Relaxed structures: I-42d CuInSe2(101) on Imma SiB3(010)

3 cells of CuInSe2(101) on 2 of SiB3(010), with [1-3-1] along [101]; the film is strained by −3.8% and −4.4% in the plane and +4.5% along its normal. The learned potential PET-MAD placed the film on the substrate, for up to three pairs of terminations. DFT then relaxed up to 6 Å on each side of the interface, with the rest of the substrate held and the rest of the film rigid, and the same atoms of each slab alone.

The interface (192 B, 30 Cu, 30 In, 60 Se and 64 Si atoms), relaxed in r2SCAN+rVV10:
376
Lattice="6.1996 8.3524 0 -6.1996 8.3524 0 0 0 67.2" pbc="T T F"
Si -0.181 2.188 7.561
Si -0.181 10.54 7.561
Si -2.472 10.565 7.966
Si 3.727 10.565 7.966
Si -3.119 12.496 8.915
Si 3.08 12.496 8.915
Si -0.002 0.407 8.956
Si -0.002 8.759 8.956
B -0.043 3.218 9.444
B -3.057 9.278 9.449
B 3.143 9.278 9.449
B -0.043 11.571 9.444
B -0.047 4.951 9.614
B -3.07 7.538 9.581
B 3.129 7.538 9.581
B -0.047 13.303 9.614
B 1.396 4.169 9.925
B -4.505 8.381 9.919
B 1.695 8.381 9.919
B 1.396 12.522 9.925
B -1.46 4.168 10.027
B -1.655 8.35 10.025
B 4.545 8.35 10.025
B -1.46 12.52 10.027
B 0.944 5.649 10.837
B -4.083 6.888 10.826
B 2.117 6.888 10.826
B 0.944 14.002 10.837
B -0.97 2.706 10.946
B 0.97 2.712 10.867
B -0.961 5.648 10.902
B -2.141 6.876 10.893
B 4.059 6.876 10.893
B -4.063 9.818 10.869
B -2.129 9.809 10.93
B 2.136 9.818 10.869
B 4.071 9.809 10.93
B -0.97 11.059 10.946
B 0.97 11.064 10.867
B -0.961 14 10.902
B 1.428 4.192 11.743
B -4.536 8.346 11.737
B 1.664 8.346 11.737
B 1.428 12.545 11.743
B -1.388 4.184 11.832
B -1.724 8.328 11.827
B 4.476 8.328 11.827
B -1.388 12.536 11.832
B 0.03 3.274 12.291
B 0.025 5.107 12.293
B -3.14 7.417 12.281
B 3.06 7.417 12.281
B -3.132 9.249 12.291
B 3.067 9.249 12.291
B 0.03 11.626 12.291
B 0.025 13.459 12.293
Si -3.085 4.177 12.823
Si -0.023 8.349 12.819
Si 6.176 8.349 12.819
Si -3.085 12.529 12.823
Si 0.394 2.24 14.006
Si 0.394 6.112 14.006
Si -3.494 6.417 14.006
Si 2.706 6.417 14.006
Si -3.494 10.288 14.006
Si 2.706 10.288 14.006
Si 0.394 10.593 14.006
Si 0.394 14.465 14.006
Si -3.084 4.176 15.202
Si -0.016 8.352 15.202
Si 6.184 8.352 15.202
Si -3.084 12.529 15.202
B 0.016 3.25 15.727
B 0.016 5.103 15.727
B -3.116 7.426 15.727
B 3.084 7.426 15.727
B -3.116 9.279 15.727
B 3.084 9.279 15.727
B 0.016 11.602 15.727
B 0.016 13.455 15.727
B -1.388 4.176 16.207
B -1.712 8.352 16.207
B 4.488 8.352 16.207
B -1.388 12.529 16.207
B 1.419 4.176 16.273
B -4.519 8.352 16.273
B 1.681 8.352 16.273
B 1.419 12.529 16.273
B -0.963 2.713 17.122
B -0.962 5.639 17.122
B -2.137 6.89 17.122
B 4.062 6.89 17.122
B -2.137 9.815 17.122
B 4.062 9.815 17.122
B -0.963 11.066 17.122
B -0.963 13.992 17.122
B 0.962 2.713 17.162
B 0.962 5.639 17.162
B -4.062 6.89 17.162
B 2.137 6.89 17.162
B -4.062 9.815 17.162
B 2.137 9.815 17.162
B 0.963 11.066 17.162
B 0.963 13.992 17.162
B -1.419 4.176 18.011
B -1.681 8.352 18.011
B 4.519 8.352 18.011
B -1.419 12.529 18.011
B 1.388 4.176 18.076
B -4.488 8.352 18.076
B 1.712 8.352 18.076
B 1.388 12.529 18.076
B -0.016 3.25 18.556
B -0.016 5.103 18.556
B -3.084 7.426 18.556
B 3.116 7.426 18.556
B -3.084 9.279 18.556
B 3.116 9.279 18.556
B -0.016 11.602 18.556
B -0.016 13.455 18.556
Si 3.084 4.176 19.081
Si -6.184 8.352 19.081
Si 0.016 8.352 19.081
Si 3.084 12.529 19.081
Si -0.394 2.24 20.277
Si -0.394 6.112 20.277
Si -2.706 6.417 20.277
Si 3.494 6.416 20.277
Si -2.706 10.288 20.277
Si 3.494 10.288 20.277
Si -0.394 10.593 20.277
Si -0.394 14.465 20.277
Si 3.084 4.176 21.473
Si -6.184 8.352 21.473
Si 0.016 8.352 21.473
Si 3.084 12.529 21.473
B -0.016 3.25 21.999
B -0.016 5.103 21.999
B -3.084 7.426 21.999
B 3.116 7.426 21.999
B -3.084 9.279 21.999
B 3.116 9.279 21.999
B -0.016 11.602 21.999
B -0.016 13.455 21.999
B -1.419 4.176 22.544
B 1.388 4.176 22.479
B -4.488 8.352 22.479
B -1.681 8.352 22.544
B 1.712 8.352 22.479
B 4.519 8.352 22.544
B -1.419 12.529 22.544
B 1.388 12.529 22.479
B -0.963 2.713 23.433
B 0.962 2.713 23.393
B -0.962 5.639 23.433
B 0.962 5.639 23.393
B -4.062 6.89 23.393
B -2.137 6.89 23.433
B 2.137 6.89 23.393
B 4.062 6.89 23.433
B -4.062 9.815 23.393
B -2.137 9.815 23.433
B 2.137 9.815 23.393
B 4.062 9.815 23.433
B -0.963 11.066 23.433
B 0.963 11.066 23.393
B -0.963 13.992 23.433
B 0.963 13.992 23.393
B -1.388 4.176 24.347
B 1.419 4.176 24.282
B -4.519 8.352 24.282
B -1.712 8.352 24.347
B 1.681 8.352 24.282
B 4.488 8.352 24.347
B -1.388 12.529 24.347
B 1.419 12.529 24.282
B 0.016 3.25 24.827
B 0.016 5.103 24.827
B -3.116 7.426 24.827
B 3.084 7.426 24.827
B -3.116 9.279 24.827
B 3.084 9.279 24.827
B 0.016 11.602 24.827
B 0.016 13.455 24.827
Si -3.084 4.176 25.352
Si -0.016 8.352 25.352
Si 6.184 8.352 25.352
Si -3.084 12.529 25.352
Si 0.394 2.24 26.548
Si 0.394 6.112 26.548
Si -3.494 6.417 26.548
Si 2.706 6.417 26.548
Si -3.494 10.288 26.548
Si 2.706 10.288 26.548
Si 0.394 10.593 26.548
Si 0.394 14.465 26.548
Si -3.094 4.171 27.738
Si 3.095 4.172 27.742
Si -0.031 8.351 27.753
Si 6.177 8.366 27.761
B -0.013 11.597 28.244
B 0.018 3.238 28.266
B 0.011 5.107 28.259
B -3.141 7.434 28.288
B 3.09 7.431 28.28
B -3.13 9.287 28.298
B 3.08 9.285 28.272
B -0.011 13.457 28.254
B -1.386 4.169 28.714
B -1.411 12.52 28.722
B 1.404 4.177 28.81
B -4.533 8.366 28.847
B -1.728 8.351 28.773
B 1.677 8.359 28.805
B 4.486 8.369 28.773
B 1.389 12.531 28.775
B -0.964 2.706 29.646
B -0.986 5.641 29.635
B -0.979 11.05 29.642
B -0.988 13.988 29.643
B 0.951 2.711 29.722
B 0.95 5.652 29.691
B -4.086 6.896 29.722
B -2.159 6.889 29.67
B 2.131 6.905 29.703
B 4.061 6.911 29.691
B -4.067 9.819 29.746
B -2.141 9.806 29.686
B 2.114 9.822 29.688
B 4.053 9.831 29.662
B 0.93 11.059 29.667
B 0.936 13.992 29.684
B -1.458 4.163 30.476
B -1.47 12.503 30.507
B 1.37 4.194 30.599
B -1.657 8.337 30.58
B 1.677 8.361 30.603
B 4.526 8.404 30.595
B 1.371 12.521 30.553
B -4.504 8.351 30.669
B -0.042 11.646 31.024
B -0.059 13.381 31.047
B -0.053 3.322 31.057
B -0.061 5.086 31.064
B -3.087 7.437 31.135
B 3.096 7.488 31.11
B -3.067 9.244 31.125
B 3.102 9.287 31.077
Si 3.064 12.475 31.536
Si 3.057 4.236 31.635
Si 0.021 8.206 31.701
Si 0.023 16.543 31.738
Si -2.753 6.117 32.62
Si -0.547 14.489 32.593
Si -0.428 6.175 32.74
Si 3.323 6.313 32.718
Se -2.921 10.501 32.83
Se 3.098 10.467 32.784
In 0.056 10.424 32.938
In -0.308 2.797 33.22
Se 0.084 0.436 34.161
Se -3.795 6.217 34.653
Se 0.119 5.097 34.758
In -0.249 13.467 34.852
In 2.324 6.673 35.12
In -3.79 9.42 35.324
Se 0.401 10.996 35.461
In 2.693 12.31 35.944
Se -1.747 8.074 36.135
Se 4.429 10.601 36.322
Se -2.164 13.662 36.58
Cu -0.175 9.373 37.233
Cu -0.307 3.68 37.408
Se 1.787 8.118 37.448
Cu -0.304 14.728 37.447
Se 1.779 2.605 37.498
Se 1.863 13.992 37.831
Cu -2.412 7.144 38.166
Cu 3.507 9.595 38.253
Cu -2.64 12.228 38.397
Se -0.834 5.394 38.882
Se 5.361 8.159 38.907
Se -0.77 10.888 38.919
In 1.218 6.776 39.656
In -4.982 9.56 39.656
In 1.218 12.344 39.656
Se 3.075 5.13 40.355
Se -3.125 7.914 40.355
Se 3.075 10.698 40.355
In -1.269 3.995 41.048
In 4.931 6.779 41.048
In -1.269 9.563 41.048
Se 0.677 2.513 41.848
Se 0.677 8.081 41.848
Se 0.677 13.65 41.848
Cu 2.442 4.011 42.376
Cu -3.757 6.795 42.376
Cu 2.442 9.579 42.376
Se -1.885 5.51 43.059
Se 4.314 8.294 43.059
Se -1.885 11.079 43.059
Cu -0.017 1.237 43.743
Cu -0.017 6.806 43.743
Cu -0.017 12.374 43.743
Se 1.74 5.297 44.265
Se -4.459 8.081 44.265
Se 1.74 10.865 44.265
In -2.516 3.992 45.067
In 3.684 6.776 45.067
In -2.516 9.56 45.067
Se -0.659 2.346 45.766
Se -0.659 7.914 45.766
Se -0.659 13.482 45.766
In 1.197 3.995 46.459
In -5.002 6.779 46.459
In 1.197 9.563 46.459
Se -3.057 5.297 47.258
Se 3.143 8.081 47.258
Se -3.057 10.865 47.258
Cu -1.291 6.795 47.787
Cu 4.908 9.579 47.787
Cu -1.291 12.363 47.787
Se 0.58 5.51 48.47
Se -5.619 8.294 48.47
Se 0.58 11.079 48.47
Cu 2.449 6.806 49.154
Cu -3.751 9.59 49.154
Cu 2.449 12.374 49.154
Se -1.994 8.081 49.675
Se 4.206 10.865 49.675
Se -1.994 13.649 49.675
In -0.05 3.992 50.478
In -0.05 9.56 50.478
In -0.05 15.129 50.478
Se 1.807 7.914 51.176
Se -4.393 10.698 51.176
Se 1.807 13.482 51.176
In -2.537 6.779 51.87
In 3.663 9.563 51.87
In -2.537 12.347 51.87
Se -0.591 5.297 52.669
Se 5.608 8.081 52.669
Se -0.591 10.865 52.669
Cu 1.175 6.795 53.198
Cu -5.025 9.579 53.198
Cu 1.174 12.363 53.198
Se 3.046 5.51 53.881
Se -3.153 8.294 53.881
Se 3.046 11.079 53.881
Cu -1.285 4.021 54.565
Cu 4.915 6.806 54.565
Cu -1.285 9.59 54.565
Se 0.487 2.51 55.104
Se 0.487 8.078 55.104
Se 0.486 13.647 55.104
In 2.431 3.987 55.884
In -3.769 6.771 55.884
In 2.431 9.555 55.884
Se -1.809 5.206 56.548
Se 4.39 7.99 56.548
Se -1.809 10.774 56.548
In -0.017 1.339 57.411
In -0.017 6.907 57.411
In -0.017 12.476 57.411
Se 2.077 5.444 58.01
Se -4.123 8.229 58.01
Se 2.077 11.013 58.01
Cu -1.869 3.646 58.281
Cu 4.33 6.43 58.281
Cu -1.869 9.214 58.281
Cu 0.679 3.893 58.889
Cu 0.679 9.461 58.889
Cu 0.679 15.03 58.889
Se -0.662 2.299 59.724
Se -0.662 7.868 59.724
Se -0.662 13.436 59.724

The strained slab of I-42d CuInSe2(101) alone (30 Cu, 30 In and 60 Se atoms), relaxed in r2SCAN+rVV10:
120
Lattice="6.1996 8.3524 0 -6.1996 8.3524 0 0 0 40.32" pbc="T T F"
Se -3.395 5.376 7.037
Se 2.804 8.16 7.037
Se -3.395 10.944 7.037
Se 0.526 5.043 8.28
Se -5.674 7.827 8.28
Se 0.526 10.611 8.28
In -1.585 6.42 8.396
In 4.614 9.204 8.396
In -1.585 11.988 8.396
In 2.217 6.774 9.105
In -3.983 9.558 9.105
In 2.217 12.342 9.105
Se -1.927 2.702 10.102
Se -1.927 8.271 10.102
Se -1.926 13.839 10.102
Cu -0.051 4.185 10.416
Cu -0.051 9.753 10.416
Cu -0.051 15.322 10.417
Se 1.737 2.753 11.161
Se 1.737 8.321 11.161
Se 1.737 13.889 11.161
Cu -2.567 6.799 11.858
Cu 3.632 9.583 11.858
Cu -2.567 12.367 11.858
Se -0.752 5.352 12.393
Se 5.448 8.136 12.393
Se -0.752 10.92 12.393
In 1.226 6.806 13.19
In -4.973 9.59 13.19
In 1.226 12.374 13.19
Se 3.083 5.16 13.889
Se -3.117 7.944 13.889
Se 3.083 10.728 13.889
In -1.26 4.025 14.582
In 4.939 6.809 14.582
In -1.26 9.593 14.582
Se 0.685 2.543 15.381
Se 0.685 8.111 15.381
Se 0.685 13.68 15.381
Cu 2.451 4.041 15.91
Cu -3.749 6.825 15.91
Cu 2.451 9.609 15.91
Se -1.877 5.54 16.593
Se 4.323 8.324 16.593
Se -1.877 11.109 16.593
Cu -0.009 1.267 17.277
Cu -0.009 6.836 17.277
Cu -0.009 12.404 17.277
Se 1.749 5.327 17.798
Se -4.451 8.111 17.798
Se 1.748 10.895 17.798
In -2.508 4.022 18.601
In 3.692 6.806 18.601
In -2.508 9.59 18.601
Se -0.651 2.376 19.299
Se -0.651 7.944 19.299
Se -0.651 13.512 19.299
In 1.206 4.025 19.993
In -4.994 6.809 19.993
In 1.206 9.593 19.993
Se -3.049 5.327 20.792
Se 3.151 8.111 20.792
Se -3.049 10.895 20.792
Cu -1.283 6.825 21.321
Cu 4.917 9.609 21.321
Cu -1.283 12.393 21.321
Se 0.589 5.54 22.004
Se -5.611 8.324 22.004
Se 0.589 11.109 22.004
Cu 2.457 6.836 22.688
Cu -3.743 9.62 22.688
Cu 2.457 12.404 22.688
Se -1.985 8.111 23.209
Se 4.214 10.895 23.209
Se -1.985 13.679 23.209
In -0.042 4.022 24.011
In -0.042 9.59 24.011
In -0.042 15.159 24.011
Se 1.815 7.944 24.71
Se -4.385 10.728 24.71
Se 1.815 13.512 24.71
In -2.528 6.809 25.404
In 3.671 9.593 25.404
In -2.528 12.377 25.404
Se -0.583 5.327 26.203
Se 5.617 8.111 26.203
Se -0.583 10.895 26.203
Cu 1.183 6.825 26.731
Cu -5.017 9.609 26.731
Cu 1.183 12.393 26.731
Se 3.055 5.54 27.415
Se -3.145 8.324 27.415
Se 3.055 11.109 27.415
Cu -1.277 4.051 28.099
Cu 4.923 6.836 28.099
Cu -1.277 9.62 28.099
Se 0.495 2.54 28.637
Se 0.495 8.108 28.637
Se 0.495 13.677 28.637
In 2.439 4.017 29.417
In -3.76 6.801 29.417
In 2.439 9.585 29.417
Se -1.801 5.236 30.082
Se 4.399 8.02 30.082
Se -1.801 10.804 30.082
In -0.009 1.369 30.945
In -0.008 6.938 30.945
In -0.008 12.506 30.945
Se 2.085 5.474 31.543
Se -4.114 8.259 31.543
Se 2.085 11.043 31.543
Cu -1.861 3.676 31.815
Cu 4.339 6.46 31.815
Cu -1.861 9.244 31.815
Cu 0.688 3.923 32.423
Cu 0.688 9.492 32.423
Cu 0.688 15.06 32.423
Se -0.654 2.329 33.257
Se -0.654 7.898 33.257
Se -0.654 13.466 33.257

The interface (192 B, 30 Cu, 30 In, 60 Se and 64 Si atoms), relaxed in r2SCAN+rVV10:
376
Lattice="6.1996 8.3524 0 -6.1996 8.3524 0 0 0 67.2" pbc="T T F"
Si -0.181 2.188 7.649
Si -0.181 10.54 7.649
Si -2.472 10.565 8.054
Si 3.727 10.565 8.054
Si -0.002 0.407 9.044
Si -0.002 8.759 9.044
Si -3.119 12.496 9.003
Si 3.08 12.496 9.003
B -0.043 3.218 9.533
B -3.057 9.278 9.537
B 3.143 9.278 9.537
B -0.043 11.571 9.533
B -0.047 4.951 9.702
B -3.07 7.538 9.669
B 3.129 7.538 9.669
B -0.047 13.303 9.702
B 1.396 4.169 10.013
B -4.505 8.381 10.007
B 1.695 8.381 10.007
B 1.396 12.522 10.013
B -1.46 4.168 10.115
B -1.655 8.35 10.113
B 4.545 8.35 10.113
B -1.46 12.52 10.115
B 0.944 5.649 10.925
B -4.083 6.888 10.914
B 2.117 6.888 10.914
B 0.944 14.002 10.925
B -0.97 2.706 11.034
B 0.97 2.712 10.955
B -0.961 5.648 10.99
B -2.141 6.876 10.981
B 4.059 6.876 10.981
B -4.063 9.818 10.957
B -2.129 9.809 11.018
B 2.136 9.818 10.957
B 4.071 9.809 11.018
B -0.97 11.059 11.034
B 0.97 11.064 10.955
B -0.961 14 10.99
B 1.428 4.192 11.832
B -4.536 8.346 11.825
B 1.664 8.346 11.825
B 1.428 12.545 11.832
B -1.388 4.184 11.92
B -1.724 8.328 11.915
B 4.476 8.328 11.915
B -1.388 12.536 11.92
B 0.03 3.274 12.379
B 0.025 5.107 12.381
B -3.14 7.417 12.369
B 3.06 7.417 12.369
B -3.132 9.249 12.379
B 3.067 9.249 12.379
B 0.03 11.626 12.379
B 0.025 13.459 12.381
Si -3.085 4.177 12.912
Si -0.023 8.349 12.908
Si 6.176 8.349 12.908
Si -3.085 12.529 12.912
Si 0.394 2.24 14.094
Si 0.394 6.112 14.094
Si -3.494 6.417 14.094
Si 2.706 6.417 14.094
Si -3.494 10.288 14.094
Si 2.706 10.288 14.094
Si 0.394 10.593 14.094
Si 0.394 14.465 14.094
Si -3.084 4.176 15.29
Si -0.016 8.352 15.29
Si 6.184 8.352 15.29
Si -3.084 12.529 15.29
B 0.016 3.25 15.816
B 0.016 5.103 15.816
B -3.116 7.426 15.816
B 3.084 7.426 15.816
B -3.116 9.279 15.816
B 3.084 9.279 15.816
B 0.016 11.602 15.816
B 0.016 13.455 15.816
B -1.388 4.176 16.296
B -1.712 8.352 16.296
B 4.488 8.352 16.296
B -1.388 12.529 16.296
B 1.419 4.176 16.361
B -4.519 8.352 16.361
B 1.681 8.352 16.361
B 1.419 12.529 16.361
B -0.963 2.713 17.21
B 0.962 2.713 17.25
B -0.962 5.639 17.21
B 0.962 5.639 17.25
B -4.062 6.89 17.25
B -2.137 6.89 17.21
B 2.137 6.89 17.25
B 4.062 6.89 17.21
B -4.062 9.815 17.25
B -2.137 9.815 17.21
B 2.137 9.815 17.25
B 4.062 9.815 17.21
B -0.963 11.066 17.21
B 0.963 11.066 17.25
B -0.963 13.992 17.21
B 0.963 13.992 17.25
B -1.419 4.176 18.099
B -1.681 8.352 18.099
B 4.519 8.352 18.099
B -1.419 12.529 18.099
B 1.388 4.176 18.164
B -4.488 8.352 18.164
B 1.712 8.352 18.164
B 1.388 12.529 18.164
B -0.016 3.25 18.644
B -0.016 5.103 18.644
B -3.084 7.426 18.644
B 3.116 7.426 18.644
B -3.084 9.279 18.644
B 3.116 9.279 18.644
B -0.016 11.602 18.644
B -0.016 13.455 18.644
Si 3.084 4.176 19.169
Si -6.184 8.352 19.169
Si 0.016 8.352 19.169
Si 3.084 12.529 19.169
Si -0.394 2.24 20.365
Si -0.394 6.112 20.365
Si -2.706 6.417 20.365
Si 3.494 6.416 20.365
Si -2.706 10.288 20.365
Si 3.494 10.288 20.365
Si -0.394 10.593 20.365
Si -0.394 14.465 20.365
Si 3.084 4.176 21.561
Si -6.184 8.352 21.561
Si 0.016 8.352 21.561
Si 3.084 12.529 21.561
B -0.016 3.25 22.087
B -0.016 5.103 22.087
B -3.084 7.426 22.087
B 3.116 7.426 22.087
B -3.084 9.279 22.087
B 3.116 9.279 22.087
B -0.016 11.602 22.087
B -0.016 13.455 22.087
B -1.419 4.176 22.632
B 1.388 4.176 22.567
B -4.488 8.352 22.567
B -1.681 8.352 22.632
B 1.712 8.352 22.567
B 4.519 8.352 22.632
B -1.419 12.529 22.632
B 1.388 12.529 22.567
B -0.963 2.713 23.521
B 0.962 2.713 23.481
B -0.962 5.639 23.521
B 0.962 5.639 23.481
B -4.062 6.89 23.481
B -2.137 6.89 23.521
B 2.137 6.89 23.481
B 4.062 6.89 23.521
B -4.062 9.815 23.481
B -2.137 9.815 23.521
B 2.137 9.815 23.481
B 4.062 9.815 23.521
B -0.963 11.066 23.521
B 0.963 11.066 23.481
B -0.963 13.992 23.521
B 0.963 13.992 23.481
B -1.388 4.176 24.435
B 1.419 4.176 24.37
B -4.519 8.352 24.37
B -1.712 8.352 24.435
B 1.681 8.352 24.37
B 4.488 8.352 24.435
B -1.388 12.529 24.435
B 1.419 12.529 24.37
B 0.016 3.25 24.915
B 0.016 5.103 24.915
B -3.116 7.426 24.915
B 3.084 7.426 24.915
B -3.116 9.279 24.915
B 3.084 9.279 24.915
B 0.016 11.602 24.915
B 0.016 13.455 24.915
Si -3.084 4.176 25.44
Si -0.016 8.352 25.44
Si 6.184 8.352 25.44
Si -3.084 12.529 25.44
Si 0.394 2.24 26.636
Si 0.394 6.112 26.636
Si -3.494 6.417 26.636
Si 2.706 6.417 26.636
Si -3.494 10.288 26.636
Si 2.706 10.288 26.636
Si 0.394 10.593 26.636
Si 0.394 14.465 26.636
Si -3.086 4.179 27.846
Si 3.119 4.217 27.829
Si -0.025 8.336 27.838
Si 6.178 8.339 27.838
B 0.022 3.282 28.325
B -3.138 9.252 28.329
B 3.077 9.272 28.344
B 0.004 11.624 28.335
B 0 5.138 28.376
B -3.129 7.395 28.38
B 3.081 7.411 28.401
B 0.034 13.483 28.383
B -1.386 4.18 28.845
B -1.735 8.34 28.818
B 4.482 8.365 28.838
B -1.383 12.563 28.825
B 1.414 4.21 28.875
B -4.526 8.329 28.903
B 1.681 8.347 28.901
B 1.413 12.519 28.918
B -0.922 2.706 29.696
B 0.974 2.723 29.73
B -2.17 9.831 29.691
B 2.104 9.826 29.749
B 4.08 9.847 29.69
B -0.997 11.068 29.69
B -0.995 5.617 29.801
B 0.95 5.649 29.821
B -4.056 6.883 29.843
B -2.154 6.892 29.793
B 4.093 6.931 29.812
B -4.069 9.819 29.753
B 0.9 11.038 29.757
B -0.936 14.005 29.787
B 2.13 6.921 29.86
B 0.985 13.961 29.85
B -1.687 8.406 30.581
B 4.541 8.466 30.64
B -1.449 12.509 30.601
B -1.438 4.088 30.658
B 1.404 4.172 30.656
B -4.503 8.373 30.695
B 1.706 8.423 30.728
B 1.388 12.427 30.733
B 0.02 3.24 31.131
B -3.08 9.329 31.139
B -0.023 5.021 31.207
B -3.071 7.508 31.245
B 3.16 7.542 31.234
B 3.127 9.475 31.168
B -0.095 11.562 31.151
B -0.03 13.397 31.226
Si -6.187 8.366 31.73
Si -0.055 8.364 31.654
Si 3.103 11.789 31.652
Si -3.115 12.446 31.667
Si 3.751 6.088 32.693
Si -0.42 6.29 32.674
Se 0.293 2.09 32.819
Si -2.769 6.226 32.873
Se -0.309 10.368 32.871
Cu -2.946 10.484 32.916
Si -0.037 14.667 32.908
Cu 2.837 8.278 33.142
Cu 1.7 13.074 33.078
Se 1.043 6.839 34.378
Cu -1.242 13.872 34.706
Cu -0.837 2.234 34.833
Se -2.914 7.248 35.069
Se 3.3 9.522 35.09
Se -2.692 11.944 35.06
In 1.42 11.604 35.222
Cu -0.78 8.034 35.445
In -5.321 8.643 35.592
In 1.6 5.006 36.095
Se -0.532 3.723 36.637
Se -0.456 14.912 36.729
Se 0.034 9.704 36.77
In -2.372 5.558 37.143
In 3.799 8.176 37.268
In -2.19 10.764 37.383
Se 2.023 12.27 37.926
Se -4.269 9.428 38.032
Se 1.905 6.645 38.102
Cu 0.206 2.58 38.631
Cu 0.152 8.176 38.6
Cu 0.253 13.648 38.634
Se -1.746 6.939 39.28
Se 4.454 9.724 39.28
Se -1.746 12.508 39.28
Cu 2.586 5.451 39.964
Cu -3.614 8.235 39.964
Cu 2.586 11.019 39.964
Se 0.828 3.942 40.485
Se 0.828 9.51 40.485
Se 0.828 15.079 40.485
In -1.115 5.421 41.287
In 5.084 8.205 41.287
In -1.115 10.989 41.287
Se 3.228 6.559 41.986
Se -2.972 9.343 41.986
Se 3.228 12.127 41.986
In 1.371 2.64 42.679
In 1.371 8.208 42.679
In 1.371 13.776 42.679
Se -0.574 1.158 43.479
Se -0.574 6.726 43.479
Se -0.574 12.295 43.479
Cu 3.86 5.44 44.007
Cu -2.34 8.224 44.007
Cu 3.86 11.008 44.007
Se 1.988 4.155 44.69
Se -4.212 6.939 44.69
Se 1.988 9.724 44.69
Cu 0.12 5.451 45.374
Cu -6.08 8.235 45.374
Cu 0.12 11.019 45.374
Se -1.637 3.942 45.895
Se 4.562 6.726 45.895
Se -1.637 9.51 45.895
In -3.581 5.421 46.698
In 2.619 8.205 46.698
In -3.581 10.989 46.698
Se 0.762 6.559 47.396
Se -5.438 9.343 47.396
Se 0.762 12.127 47.396
In -1.095 2.64 48.09
In -1.095 8.208 48.09
In -1.095 13.776 48.09
Se -3.04 6.726 48.889
Se 3.16 9.511 48.889
Se -3.04 12.295 48.889
Cu 1.394 5.44 49.418
Cu -4.806 8.224 49.418
Cu 1.394 11.008 49.418
Se -0.478 4.155 50.101
Se -0.478 9.724 50.101
Se -0.478 15.292 50.101
Cu -2.346 5.451 50.785
Cu 3.854 8.235 50.785
Cu -2.346 11.019 50.785
Se 2.096 6.726 51.306
Se -4.103 9.51 51.306
Se 2.096 12.294 51.306
In 0.153 2.637 52.108
In 0.153 8.205 52.108
In 0.153 13.774 52.108
Se -1.704 6.559 52.807
Se 4.496 9.343 52.807
Se -1.704 12.127 52.807
In 2.639 5.424 53.501
In -3.56 8.208 53.501
In 2.639 10.992 53.501
Se 0.659 3.973 54.286
Se 0.659 9.541 54.286
Se 0.659 15.11 54.286
Cu -1.165 5.398 54.842
Cu 5.035 8.182 54.842
Cu -1.165 10.966 54.842
Se -3.069 4.158 55.528
Se 3.131 6.942 55.528
Se -3.069 9.726 55.528
Cu 1.35 2.826 56.277
Cu 1.35 8.394 56.277
Cu 1.35 13.963 56.277
Se -0.52 1.328 56.583
Se -0.52 6.896 56.583
Se -0.52 12.464 56.583
In 3.623 5.386 57.578
In -2.577 8.17 57.578
In 3.623 10.954 57.578
In -0.189 5.017 58.253
In -0.189 10.585 58.253
In -0.189 16.154 58.253
Se 1.933 3.668 58.419
Se -4.266 6.452 58.419
Se 1.933 9.236 58.419
Se -2.007 4.017 59.626
Se 4.192 6.801 59.626
Se -2.007 9.585 59.626
